Relaxed surfaces of WGe2 (I4/mmm)

Miller indices refer to the conventional cell with roughly a = 3.3 Å, c = 8.2 Å. A slab's termination, or an adsorbate's site, needn't be the most stable one. Unless it was free, the lattice is the bulk crystal's, which may come from another functional.

A (001) slab with Ge2 beyond the crystal's formula (Ge14W6), relaxed in r2SCAN:
20
Lattice="3.3229 0 0 0 6.6458 0 0 0 28.4438" pbc="T T F"
Ge 0 0 7.382
Ge 1.661 1.652 8.727
Ge 1.661 4.994 8.727
W 0 0 10.138
W 0 3.323 10.141
Ge 1.661 1.661 11.423
Ge 1.661 4.985 11.423
Ge 0 0 12.894
Ge 0 3.323 12.871
W 1.661 1.661 14.222
W 1.661 4.984 14.222
Ge 0 3.323 15.55
Ge 0 0 15.573
Ge 1.661 1.662 17.02
Ge 1.661 4.984 17.02
W 0 0 18.302
W 0 3.323 18.306
Ge 1.661 1.671 19.716
Ge 1.661 4.974 19.716
Ge 0 3.323 21.061

A (001) slab with Ge2 beyond the crystal's formula (Ge8W3), relaxed in r2SCAN:
11
Lattice="3.3229 0 0 0 3.3229 0 0 0 28.4438" pbc="T T F"
Ge 0 0 7.31
Ge 1.661 1.661 8.714
W 0 0 10.091
Ge 1.661 1.661 11.431
Ge 0 0 12.886
W 1.661 1.661 14.222
Ge 0 0 15.558
Ge 1.661 1.661 17.013
W 0 0 18.353
Ge 1.661 1.661 19.73
Ge 0 0 21.133
